Relaxed structures from a DFT study of interstitial H in amorphous Ga-Zn oxide (Ga:Zn = 2:1)

They can include metastable forms and reference structures, such as a clean host or a free molecule. Learned potentials proposed many of the starting structures, and made any amorphous part.

A periodic cell (Ga48HO96Zn24, charge +1), relaxed in HSE06:
169
Lattice="12.8389 0 0 0 12.8389 0 0 0 12.8389" pbc="T T T"
Zn 9.262 7.838 0.033
O 1.348 4.086 0.214
Zn 4.461 8.174 0.241
O 11.194 10.795 0.169
Ga 12.341 4.041 0.265
O 0.678 12.591 0.333
O 11.792 2.256 0.438
O 5.286 12.201 0.514
O 4.713 6.285 0.599
O 5.881 9.494 0.66
O 6.841 4.561 0.81
Ga 10.03 1.429 0.857
Zn 3.47 11.233 0.893
O 9.22 12.534 0.873
O 7.684 7.558 1.181
O 3.166 9.241 1.248
Ga 7.195 2.815 1.346
Ga 12.736 0.982 1.413
Ga 11.894 6.737 1.403
O 10.723 8.129 1.394
O 8.981 2.694 1.693
O 11.577 4.934 1.698
Ga 1.389 8.943 1.66
Ga 11.303 9.866 1.736
Zn 1.961 3.569 2.006
Ga 7.355 5.937 1.96
Ga 7.031 9.023 2.098
O 0.665 7.277 2.152
O 1.239 1.802 2.317
O 3.848 3.922 2.29
Ga 4.368 5.703 2.276
O 0.201 10.244 2.336
O 7.502 10.818 2.292
O 11.168 0.746 2.403
Zn 5.891 11.85 2.452
Zn 10.089 4.063 2.617
Ga 9.016 11.809 2.577
O 8.951 5.623 2.778
O 3.983 11.442 2.831
O 6.31 2.345 2.922
O 10.255 10.57 3.042
Zn 3.93 9.414 3.096
O 5.976 5.905 3.166
O 3.257 6.736 3.247
Ga 1.521 6.266 3.438
O 5.707 8.894 3.459
Ga 4.68 2.976 3.63
O 1.179 4.489 3.664
O 8.745 0.4 3.759
O 2.139 9.299 3.777
O 8.268 8.351 3.937
Ga 1.677 1.344 4.007
Ga 10.424 1.3 4.019
Ga 0.934 10.698 4.047
O 3.536 1.551 4.109
O 10.204 3.07 4.25
Ga 9.203 6.771 4.172
O 5.868 12.76 4.185
Ga 7.133 1.238 4.272
O 1.756 12.356 4.307
Ga 3.952 12.558 4.339
O 10.872 7.513 4.421
Zn 10.454 9.501 4.669
Zn 5.228 5.974 4.949
Ga 6.8 8.774 4.929
O 4.899 4.045 5.094
O 0.963 6.804 5.103
O 0.693 2.254 5.246
O 12.369 10.31 5.165
Zn 2.445 8.094 5.327
Ga 0.697 4.098 5.446
O 11.159 0.562 5.497
Zn 8.89 3.612 5.549
O 7.333 2.396 5.646
O 8.78 5.633 5.586
Ga 12.064 6.807 5.601
O 6.449 7.267 6.035
O 6.765 10.224 6.021
O 11.907 5.007 6.059
O 3.813 6.869 6.056
O 3.968 12.031 6.144
O 9.777 10.337 6.225
Zn 12.797 0.832 6.315
Zn 10.511 11.965 6.461
Zn 5.75 3.249 6.592
O 1.81 9.37 6.553
O 1.874 4.298 6.846
Ga 0.04 9.611 6.779
Ga 7.957 6.538 6.946
Ga 5.407 11.077 6.917
O 11.948 7.978 7.048
Ga 3.126 5.601 7.18
Zn 5.051 7.896 7.294
O 8.887 8.048 7.324
Zn 8.275 9.962 7.283
O 9.609 3.408 7.392
Ga 3.032 0.016 7.537
O 1.202 0.122 7.462
Ga 10.977 4.581 7.695
O 4.595 9.656 7.704
O 4.342 4.398 7.881
O 3.789 1.59 7.974
Zn 2.688 9.716 8.12
O 5.993 12.308 8.137
Ga 10.508 7.839 8.175
O 0.008 10.53 8.317
O 10.99 12.324 8.291
O 6.522 2.963 8.381
Zn 2.841 3.186 8.387
O 7.52 5.539 8.38
O 2.252 6.505 8.546
Ga 8.344 2.931 8.65
O 12.474 4.156 8.627
O 10.26 6.06 8.691
Zn 5.544 1.312 8.759
O 4.913 6.917 8.953
O 2.805 11.609 9.005
Zn 5.788 4.823 9.058
O 7.828 10.465 9.103
Ga 0.848 5.462 9.158
Ga 0.918 12.138 9.171
O 8.455 1.206 9.367
Ga 10.137 0.493 9.545
O 10.434 9.169 9.47
Ga 11.371 10.821 9.471
Zn 0.183 2.538 9.71
O 11.159 1.988 9.792
Ga 6.6 11.711 9.789
Ga 8.622 5.87 9.924
O 1.787 3.972 9.986
O 12.663 6.78 9.963
Ga 3.331 7.366 9.989
O 7.805 7.708 10.021
O 2.599 9.085 9.959
O 1.179 0.945 10.081
O 8.881 3.984 10.127
Ga 8.699 9.314 10.217
Ga 6.084 7.32 10.36
O 5.828 0.606 10.548
Ga 3.493 10.606 10.547
O 12.836 11.294 10.601
O 10.152 11.812 10.622
O 5.331 10.683 10.748
O 6.401 5.521 10.863
Ga 10.23 3.041 10.97
Ga 11.382 6.092 11.079
O 4.695 8.031 11.218
Zn 7.734 1.098 11.32
O 2.368 6.466 11.32
O 9.649 6.506 11.421
O 11.514 4.253 11.453
Zn 0.839 7.715 11.547
Ga 2.44 4.657 11.642
O 7.597 11.829 11.577
Zn 1.938 0.468 11.77
O 4.11 3.957 11.814
O 9.451 1.739 11.957
O 8.855 9.566 12.024
O 2.787 11.499 11.961
H 3.613 2.503 12.215
Ga 5.161 0.87 12.27
Ga 9.48 11.342 12.264
O 3.472 1.534 12.421
Ga 5.506 4.973 12.382
Ga 6.234 10.869 12.401
Ga 0.114 10.989 12.39
O 12.438 6.495 12.532
O 6.573 1.922 12.746
O 0.73 9.254 12.727

A periodic cell (Ga48HO96Zn24, charge +1), relaxed in r2SCAN:
169
Lattice="12.8389 0 0 0 12.8389 0 0 0 12.8389" pbc="T T T"
O 1.451 3.978 0.041
Zn 9.282 7.825 0.056
Zn 4.436 8.267 0.243
O 11.18 10.729 0.214
Ga 12.452 3.938 0.274
O 11.788 2.157 0.376
O 0.686 12.494 0.431
O 5.297 12.269 0.559
O 4.751 6.401 0.651
O 5.873 9.545 0.68
O 6.921 4.657 0.75
Ga 10.021 1.416 0.887
Zn 3.357 11.304 0.934
O 9.188 12.522 0.922
Zn 2.692 2.791 1.015
O 7.682 7.604 1.194
O 3.151 9.264 1.278
Ga 7.216 2.946 1.394
Ga 11.925 6.641 1.43
O 10.738 8.039 1.432
Ga 12.752 0.948 1.467
O 8.978 2.707 1.727
Ga 1.393 8.838 1.706
O 11.691 4.817 1.754
Ga 11.275 9.787 1.786
Ga 7.392 5.989 1.991
Ga 7.008 9.064 2.119
O 1.267 1.957 2.16
O 3.916 3.818 2.171
Ga 4.375 5.622 2.238
O 0.73 7.122 2.18
O 11.156 0.772 2.422
O 0.174 10.121 2.379
O 7.413 10.872 2.4
Zn 5.796 11.932 2.537
Ga 8.974 11.802 2.643
Zn 10.14 4.042 2.663
O 9.014 5.634 2.763
O 3.859 11.518 2.83
O 6.368 2.385 2.928
Zn 3.927 9.498 3.119
O 10.205 10.529 3.06
O 5.992 5.806 3.159
O 3.292 6.541 3.349
Ga 1.548 6.067 3.48
O 5.665 8.881 3.471
Ga 4.733 2.988 3.624
O 8.728 0.396 3.829
Ga 1.691 2.472 3.838
O 2.147 9.21 3.767
O 8.236 8.354 3.924
O 3.403 1.719 4.046
O 1.301 4.325 4.005
Ga 10.447 1.265 4.084
Ga 0.936 10.612 4.068
O 5.687 0.069 4.196
Ga 9.197 6.784 4.181
Ga 7.098 1.23 4.318
O 10.196 3.044 4.302
Ga 3.597 12.672 4.319
O 10.854 7.541 4.449
O 1.642 12.291 4.39
Zn 10.449 9.526 4.727
Zn 5.145 6.003 4.901
Ga 6.783 8.802 4.937
O 4.855 4.059 5.097
O 0.923 6.731 5.096
O 12.367 10.232 5.197
Zn 2.406 8.03 5.314
O 11.363 0.421 5.376
O 0.698 2.296 5.361
Zn 8.857 3.616 5.568
O 8.752 5.629 5.578
Ga 12.033 6.82 5.631
Zn 0.412 0.393 5.697
O 7.295 2.411 5.686
Ga 0.563 4.096 5.773
O 6.423 7.288 6.024
O 6.778 10.286 5.998
O 3.794 6.879 6.081
O 3.923 12.088 6.116
O 11.808 5.042 6.179
O 9.808 10.408 6.267
Zn 10.687 11.986 6.515
Zn 5.716 3.276 6.614
O 1.82 9.318 6.564
Ga 0.05 9.567 6.824
Ga 5.383 11.148 6.848
Ga 7.931 6.556 6.936
O 1.756 4.423 7.129
O 11.95 7.949 7.108
Ga 3.15 5.65 7.266
Zn 5.038 7.954 7.265
O 8.902 8.066 7.26
Zn 8.289 10 7.272
O 1.195 0.076 7.408
O 9.561 3.38 7.417
Ga 3.012 0.024 7.55
O 4.613 9.716 7.688
Ga 10.885 4.574 7.806
O 4.355 4.405 7.886
O 3.79 1.606 7.961
Zn 2.704 9.723 8.12
Ga 10.474 7.832 8.205
O 5.951 12.334 8.154
O 6.49 2.979 8.43
O 7.522 5.549 8.371
O 0.027 10.489 8.362
O 11.018 12.286 8.372
Zn 2.861 3.162 8.453
O 2.271 6.564 8.611
Ga 8.31 2.909 8.682
O 12.395 4.09 8.701
Zn 5.523 1.329 8.774
O 10.225 6.068 8.774
O 4.936 6.959 8.93
O 2.8 11.617 9.023
Zn 5.798 4.874 9.059
Ga 0.869 5.394 9.085
O 7.854 10.5 9.094
Ga 0.879 12.13 9.118
O 8.394 1.151 9.368
O 10.453 9.156 9.512
Ga 11.397 10.793 9.54
Ga 10.087 0.443 9.571
Zn 0.098 2.464 9.664
Ga 6.587 11.686 9.768
O 11.078 1.932 9.913
O 1.85 3.961 9.942
O 7.861 7.786 9.946
Ga 8.556 5.872 9.995
O 12.698 6.684 9.984
Ga 3.348 7.383 10.019
O 2.623 9.098 9.966
O 1.132 0.926 10.053
O 8.849 3.969 10.152
Ga 8.731 9.38 10.248
Ga 6.133 7.46 10.278
Ga 3.486 10.628 10.545
O 5.746 0.68 10.619
O 0.018 11.286 10.655
O 10.131 11.775 10.68
O 6.56 5.667 10.828
O 5.331 10.696 10.761
Ga 10.162 3.021 11.062
Ga 11.377 6.034 11.093
O 4.742 8.021 11.237
Zn 7.645 1.048 11.281
O 2.459 6.459 11.382
O 11.465 4.211 11.536
Ga 2.578 4.62 11.544
O 9.641 6.498 11.461
Zn 0.863 7.614 11.578
O 7.573 11.863 11.569
O 4.341 4.075 11.744
Zn 1.808 0.426 11.765
O 2.817 11.524 11.968
O 9.237 1.792 12.052
O 8.818 9.572 12.074
Ga 4.87 0.821 12.252
H 5.743 2.89 12.338
Ga 5.595 5.251 12.342
Ga 9.482 11.327 12.333
Ga 0.108 10.906 12.44
Ga 6.209 10.93 12.433
O 3.24 1.456 12.599
O 12.45 6.427 12.552
O 6.232 2.157 12.779
O 0.737 9.166 12.757

A periodic cell (Ga48HO96Zn24, charge +1), relaxed in HSE06:
169
Lattice="12.8389 0 0 0 12.8389 0 0 0 12.8389" pbc="T T T"
O 1.441 3.969 0.035
Zn 9.285 7.829 0.062
Zn 4.454 8.264 0.244
O 11.189 10.715 0.212
Ga 12.446 3.939 0.28
O 11.776 2.164 0.383
O 0.66 12.498 0.415
O 5.293 12.269 0.555
O 4.748 6.393 0.651
O 5.885 9.55 0.674
O 6.919 4.666 0.758
Ga 10.013 1.42 0.885
Zn 3.368 11.3 0.932
O 9.204 12.515 0.911
Zn 2.686 2.781 1.008
O 7.689 7.613 1.21
O 3.154 9.263 1.278
Ga 7.209 2.955 1.393
Ga 11.938 6.641 1.433
O 10.757 8.036 1.428
Ga 12.743 0.949 1.457
O 8.969 2.71 1.715
Ga 1.4 8.837 1.702
O 11.69 4.823 1.754
Ga 11.288 9.783 1.783
Ga 7.388 5.998 1.996
Ga 7.01 9.074 2.122
O 1.26 1.945 2.158
O 3.916 3.81 2.171
Ga 4.375 5.61 2.233
O 0.741 7.12 2.178
O 11.152 0.776 2.413
O 0.185 10.109 2.382
O 7.421 10.88 2.39
Zn 5.802 11.935 2.545
Ga 8.983 11.801 2.632
Zn 10.128 4.048 2.657
O 9.001 5.638 2.775
O 3.867 11.526 2.836
O 6.372 2.394 2.929
O 10.209 10.525 3.045
Zn 3.927 9.511 3.115
O 5.984 5.818 3.152
O 3.292 6.512 3.35
Ga 1.549 6.061 3.477
O 5.671 8.903 3.471
Ga 4.732 2.979 3.619
O 8.733 0.396 3.813
Ga 1.687 2.473 3.828
O 2.158 9.207 3.779
O 8.228 8.351 3.929
O 3.396 1.718 4.039
O 1.293 4.321 3.995
Ga 10.452 1.262 4.076
Ga 0.944 10.6 4.07
O 5.692 0.09 4.19
Ga 9.193 6.79 4.186
Ga 7.11 1.237 4.308
O 10.196 3.038 4.289
Ga 3.595 12.675 4.321
O 1.65 12.275 4.397
O 10.846 7.541 4.464
Zn 10.463 9.544 4.728
Zn 5.128 5.997 4.894
Ga 6.78 8.806 4.936
O 4.87 4.048 5.087
O 0.912 6.722 5.084
O 12.382 10.216 5.195
O 0.697 2.299 5.346
Zn 2.389 8.019 5.324
O 11.363 0.415 5.364
Zn 8.879 3.619 5.572
O 8.751 5.638 5.583
Ga 12.03 6.818 5.631
Zn 0.416 0.398 5.693
O 7.315 2.409 5.675
Ga 0.571 4.094 5.766
O 6.422 7.296 6.021
O 6.773 10.289 5.996
O 3.787 6.87 6.087
O 3.936 12.107 6.122
O 11.822 5.041 6.182
O 9.802 10.432 6.257
Zn 10.665 12.016 6.533
Zn 5.737 3.27 6.599
O 1.805 9.288 6.587
Ga 0.045 9.562 6.827
Ga 5.388 11.155 6.85
Ga 7.93 6.567 6.932
O 1.779 4.403 7.105
O 11.94 7.95 7.103
Ga 3.151 5.642 7.273
Zn 5.033 7.946 7.262
O 8.895 8.073 7.271
Zn 8.29 10.008 7.263
O 1.205 0.08 7.406
O 9.575 3.392 7.425
Ga 3.015 0.028 7.556
O 4.612 9.717 7.66
Ga 10.901 4.582 7.808
O 4.364 4.406 7.883
O 3.794 1.593 7.996
Zn 2.718 9.732 8.114
Ga 10.469 7.838 8.2
O 5.96 12.325 8.166
O 0.001 10.516 8.339
O 6.507 2.975 8.417
Zn 2.868 3.168 8.436
O 7.523 5.57 8.372
O 11.002 12.302 8.384
O 2.269 6.545 8.616
Ga 8.322 2.913 8.681
O 12.409 4.101 8.701
Zn 5.535 1.325 8.788
O 10.225 6.075 8.758
O 4.929 6.962 8.931
Zn 5.812 4.863 9.05
O 2.793 11.613 9.019
Ga 0.874 5.395 9.117
O 7.848 10.482 9.098
Ga 0.874 12.128 9.107
O 8.407 1.164 9.37
O 10.447 9.166 9.5
Ga 11.387 10.803 9.536
Ga 10.093 0.457 9.589
Zn 0.091 2.462 9.668
Ga 6.585 11.665 9.772
O 11.071 1.948 9.929
O 1.858 3.958 9.946
Ga 8.569 5.881 9.982
O 12.692 6.678 9.998
Ga 3.35 7.381 10.019
O 7.853 7.777 9.967
O 2.635 9.094 9.958
O 1.112 0.911 10.051
O 8.851 3.981 10.146
Ga 8.729 9.367 10.245
Ga 6.127 7.437 10.277
Ga 3.472 10.628 10.545
O 5.754 0.687 10.635
O 0.017 11.263 10.641
O 10.138 11.789 10.688
O 6.54 5.652 10.827
O 5.313 10.709 10.766
Ga 10.148 3.033 11.071
Ga 11.379 6.034 11.111
O 4.746 8.016 11.234
Zn 7.648 1.039 11.272
O 2.46 6.448 11.37
Ga 2.577 4.614 11.549
O 9.647 6.507 11.452
O 11.448 4.216 11.553
Zn 0.865 7.607 11.584
O 7.566 11.849 11.558
Zn 1.807 0.416 11.76
O 4.33 4.064 11.787
O 2.797 11.505 11.971
O 9.223 1.805 12.055
O 8.837 9.572 12.063
Ga 4.876 0.829 12.258
Ga 5.592 5.245 12.347
Ga 9.499 11.316 12.332
H 5.669 2.905 12.393
Ga 0.11 10.901 12.428
Ga 6.201 10.937 12.429
O 3.239 1.439 12.599
O 12.457 6.419 12.559
O 6.194 2.18 12.801
O 0.742 9.166 12.759

A periodic cell (Ga48HO96Zn24, charge +1), relaxed in r2SCAN:
169
Lattice="12.8389 0 0 0 12.8389 0 0 0 12.8389" pbc="T T T"
O 1.416 3.946 0.041
Zn 9.298 7.813 0.048
O 11.22 10.751 0.206
Ga 12.427 3.916 0.291
Zn 4.527 8.41 0.273
O 11.796 2.138 0.399
O 4.461 6.386 0.533
O 0.717 12.508 0.472
O 5.345 12.475 0.575
O 5.896 9.691 0.727
O 6.914 4.669 0.826
Ga 10.039 1.399 0.877
Zn 3.326 11.508 0.939
O 9.196 12.512 0.911
Zn 2.651 2.777 1.031
O 7.655 7.674 1.167
O 3.168 9.325 1.285
Ga 7.262 2.913 1.385
Ga 11.964 6.658 1.406
O 10.761 8.04 1.417
Ga 12.757 0.938 1.505
O 9.022 2.7 1.729
O 11.686 4.841 1.744
Ga 1.426 8.857 1.695
Ga 11.301 9.794 1.765
Ga 7.376 6.056 1.958
O 3.926 3.804 2.135
O 1.238 1.982 2.214
Ga 4.322 5.612 2.184
O 0.767 7.128 2.172
Ga 7.035 9.133 2.154
O 11.154 0.742 2.438
O 0.196 10.115 2.392
O 7.421 10.933 2.475
Zn 5.806 12.02 2.52
Zn 10.129 4.077 2.65
Ga 9.007 11.823 2.648
O 8.985 5.665 2.745
O 3.856 11.607 2.81
O 6.37 2.343 2.895
O 10.22 10.523 3.041
O 5.918 5.953 3.056
Zn 3.937 9.602 3.104
O 3.296 6.478 3.404
Ga 1.533 6.081 3.509
O 5.654 8.938 3.476
Ga 4.75 2.987 3.592
O 8.745 0.415 3.836
O 2.183 9.245 3.798
Ga 1.696 2.486 3.885
O 8.202 8.373 3.912
O 1.273 4.337 4.037
Ga 10.454 1.293 4.085
O 3.414 1.746 4.072
Ga 0.948 10.627 4.08
O 5.681 0.081 4.232
Ga 9.185 6.814 4.16
Ga 7.106 1.225 4.317
O 10.227 3.079 4.289
O 10.841 7.569 4.439
O 1.649 12.311 4.413
Ga 3.614 12.698 4.351
Zn 10.46 9.552 4.718
Zn 5.059 6.061 4.83
Ga 6.754 8.817 4.949
O 4.907 4.098 5.03
O 0.908 6.78 5.101
O 12.372 10.262 5.213
Zn 2.417 8.063 5.334
O 11.361 0.458 5.395
O 0.747 2.311 5.439
Zn 8.863 3.642 5.531
O 8.76 5.653 5.557
Ga 12.014 6.842 5.622
Zn 0.407 0.399 5.72
O 7.312 2.433 5.652
Ga 0.535 4.112 5.796
O 6.409 7.292 6.025
O 6.754 10.278 6.036
O 3.796 6.917 6.123
O 3.916 12.068 6.145
O 11.785 5.064 6.166
O 9.776 10.417 6.247
Zn 10.673 11.99 6.493
Zn 5.733 3.29 6.554
O 1.809 9.315 6.607
Ga 0.042 9.579 6.838
Ga 7.921 6.556 6.919
Ga 5.36 11.118 6.903
O 11.93 7.96 7.105
O 1.695 4.525 7.17
Ga 3.162 5.68 7.294
O 8.874 8.064 7.305
Zn 8.282 10.001 7.288
O 1.172 0.038 7.432
O 9.55 3.37 7.376
Zn 5.09 7.923 7.357
Ga 2.99 12.832 7.577
O 4.599 9.679 7.744
O 4.338 4.375 7.827
Ga 10.86 4.564 7.782
O 3.769 1.578 7.973
Ga 10.465 7.831 8.207
Zn 2.69 9.671 8.176
O 5.946 12.313 8.196
O 7.546 5.527 8.349
O 6.491 2.956 8.372
O 0.01 10.449 8.404
O 10.993 12.246 8.357
Zn 2.876 3.149 8.458
Ga 8.31 2.881 8.642
O 12.358 4.058 8.666
O 2.318 6.549 8.687
Zn 5.51 1.32 8.786
O 10.237 6.061 8.77
Zn 5.812 4.836 8.978
Ga 0.852 5.365 8.988
O 4.975 6.88 9.012
O 2.778 11.582 9.048
O 7.792 10.404 9.121
Ga 0.863 12.108 9.148
O 8.398 1.143 9.348
O 10.417 9.127 9.533
Ga 10.082 0.424 9.554
Zn 0.107 2.445 9.646
Ga 11.368 10.77 9.556
Ga 6.591 11.661 9.799
O 11.101 1.894 9.889
O 1.791 3.93 9.896
Ga 8.61 5.823 9.971
O 12.742 6.646 9.971
O 2.619 9.061 10.034
O 1.16 0.919 10.063
O 8.89 3.931 10.111
Ga 3.389 7.364 10.074
O 7.827 7.661 10.079
Ga 8.679 9.295 10.271
Ga 6.128 7.223 10.47
O 5.745 0.769 10.642
Ga 3.456 10.628 10.588
O 12.828 11.301 10.667
O 10.117 11.767 10.666
O 6.548 5.391 10.83
O 5.28 10.775 10.826
Ga 10.198 2.992 11.035
Ga 11.417 6.01 11.089
Zn 7.638 1.112 11.277
O 4.776 8.041 11.281
O 11.495 4.182 11.523
Ga 2.479 4.562 11.498
O 2.534 6.427 11.49
O 9.679 6.448 11.475
O 7.574 11.893 11.542
Zn 0.89 7.621 11.551
O 4.169 3.918 11.679
Zn 1.843 0.441 11.771
O 9.279 1.774 12.035
O 2.68 11.45 12.003
O 8.847 9.564 12.077
Ga 5.831 4.338 12.181
Ga 4.98 1.144 12.296
Ga 9.505 11.315 12.325
Ga 0.173 10.919 12.445
O 12.495 6.423 12.534
Ga 6.171 11.093 12.468
O 6.351 2.43 12.645
O 3.252 1.366 12.738
H 3.695 6.316 12.742
O 0.736 9.151 12.76

A periodic cell (Ga48HO96Zn24, charge +1), relaxed in HSE06:
169
Lattice="12.8389 0 0 0 12.8389 0 0 0 12.8389" pbc="T T T"
O 3.106 1.255 0.035
O 1.374 3.866 0.017
Zn 9.334 7.84 0.072
Zn 4.484 8.563 0.102
O 11.393 10.676 0.205
Ga 12.39 3.901 0.303
O 11.764 2.116 0.409
O 4.623 5.997 0.367
O 0.697 12.531 0.508
O 5.311 12.739 0.54
O 5.811 9.88 0.593
O 9.28 12.475 0.848
Ga 10.003 1.412 0.85
O 7.022 4.767 0.85
Zn 3.283 12.231 0.884
Zn 2.555 2.785 1.13
O 7.684 7.788 1.224
Ga 7.279 3.001 1.405
O 10.817 8.025 1.411
O 3.259 8.738 1.442
Ga 12.703 0.93 1.541
Ga 11.967 6.608 1.465
Ga 1.476 8.727 1.708
O 9.02 2.69 1.758
O 11.66 4.8 1.767
Ga 11.392 9.76 1.79
Ga 7.403 6.15 1.998
Ga 6.937 9.303 1.956
O 3.934 3.775 2.128
Ga 4.348 5.597 2.146
O 1.169 1.965 2.288
O 0.743 7.062 2.261
O 11.109 0.725 2.448
O 0.292 10.028 2.393
O 7.426 11.029 2.374
Zn 5.797 12.144 2.414
Ga 9.052 11.828 2.601
Zn 10.094 4.079 2.681
O 3.826 11.669 2.7
O 8.991 5.709 2.795
O 6.392 2.381 2.908
O 5.911 6.013 3.035
Zn 3.975 9.666 2.995
O 10.251 10.517 2.998
O 3.316 6.37 3.395
O 5.753 9.027 3.398
Ga 4.753 2.972 3.586
Ga 1.56 6.031 3.564
O 8.74 0.391 3.811
Ga 1.685 2.453 3.944
O 2.299 9.303 3.878
Ga 10.431 1.279 4.093
O 3.409 1.737 4.056
O 1.261 4.297 4.076
Ga 0.992 10.599 4.083
O 5.669 0.096 4.179
Ga 9.256 6.787 4.248
O 8.421 8.421 4.16
Ga 7.112 1.218 4.286
O 10.225 3.061 4.308
Ga 3.614 12.684 4.313
O 10.935 7.505 4.43
O 1.656 12.308 4.389
Zn 10.344 9.505 4.695
Zn 5.032 6.051 4.804
Ga 6.816 8.839 4.885
O 4.927 4.085 5.013
O 0.981 6.748 5.156
O 12.394 10.245 5.181
O 11.333 0.439 5.399
Zn 2.436 8.092 5.369
O 0.756 2.287 5.5
O 7.334 2.391 5.641
Zn 8.875 3.611 5.563
O 8.774 5.623 5.616
Ga 12.085 6.839 5.646
Zn 0.385 0.365 5.689
Ga 0.544 4.088 5.834
O 6.416 7.316 5.973
O 6.763 10.289 6.005
O 3.801 6.904 6.123
O 3.922 12.067 6.112
O 11.817 5.062 6.185
O 9.857 10.37 6.317
Zn 5.76 3.271 6.519
Zn 10.665 11.995 6.542
O 1.775 9.275 6.675
Ga 0.015 9.593 6.821
Ga 7.889 6.564 6.913
Ga 5.368 11.127 6.858
O 11.937 7.961 7.114
O 1.728 4.499 7.18
Zn 8.283 9.967 7.248
Ga 3.184 5.68 7.308
Zn 5.103 7.943 7.305
O 8.852 8.046 7.345
O 1.164 0.012 7.396
O 9.569 3.384 7.407
Ga 2.973 12.811 7.542
O 4.604 9.698 7.699
O 4.35 4.368 7.826
Ga 10.875 4.585 7.779
O 3.763 1.543 7.933
Ga 10.464 7.866 8.188
Zn 2.72 9.661 8.19
O 5.952 12.297 8.189
O 6.515 2.948 8.315
Zn 2.869 3.128 8.368
O 7.526 5.595 8.392
O 12.785 10.484 8.374
O 10.968 12.287 8.404
Ga 8.316 2.896 8.652
O 12.367 4.066 8.667
O 2.316 6.526 8.693
Zn 5.502 1.313 8.779
O 10.273 6.09 8.754
Zn 5.831 4.756 8.99
Ga 0.884 5.33 9.02
O 4.96 6.916 8.957
O 2.72 11.576 9.036
O 7.737 10.264 9.099
Ga 0.82 12.099 9.101
O 8.383 1.18 9.362
O 10.41 9.139 9.536
Ga 10.04 0.44 9.602
Zn 0.037 2.438 9.623
Ga 11.357 10.784 9.573
Ga 6.55 11.513 9.726
O 1.818 3.876 9.879
Ga 8.705 5.874 9.931
O 1.097 0.916 10.014
O 11.05 1.908 9.952
O 12.8 6.588 10.046
O 8.87 3.988 10.106
Ga 3.402 7.339 10.051
O 2.621 9.035 10.054
O 7.846 7.622 10.191
Ga 8.687 9.276 10.299
Ga 6.13 7.148 10.401
Ga 3.318 10.668 10.611
O 5.59 1.055 10.671
O 0.008 11.282 10.671
O 10.1 11.76 10.684
O 6.338 5.334 10.829
O 5.122 10.879 10.793
Ga 10.121 3.017 11.063
Ga 11.463 5.998 11.155
O 4.803 7.979 11.25
Zn 7.512 1.143 11.256
O 7.423 11.956 11.364
Ga 2.497 4.426 11.497
O 2.644 6.292 11.475
O 9.741 6.488 11.478
O 11.446 4.172 11.555
Zn 0.973 7.502 11.61
Zn 1.652 0.479 11.748
O 4.127 3.597 11.813
O 9.178 1.815 12.049
O 8.908 9.597 12.09
O 2.515 11.395 12.075
Ga 4.795 1.621 12.202
Ga 5.712 4.484 12.332
Ga 0.387 10.86 12.432
Ga 9.733 11.245 12.373
Ga 6.013 11.363 12.388
H 3.831 6.189 12.631
O 12.553 6.336 12.608
O 6.324 2.587 12.721
O 0.865 9.065 12.769
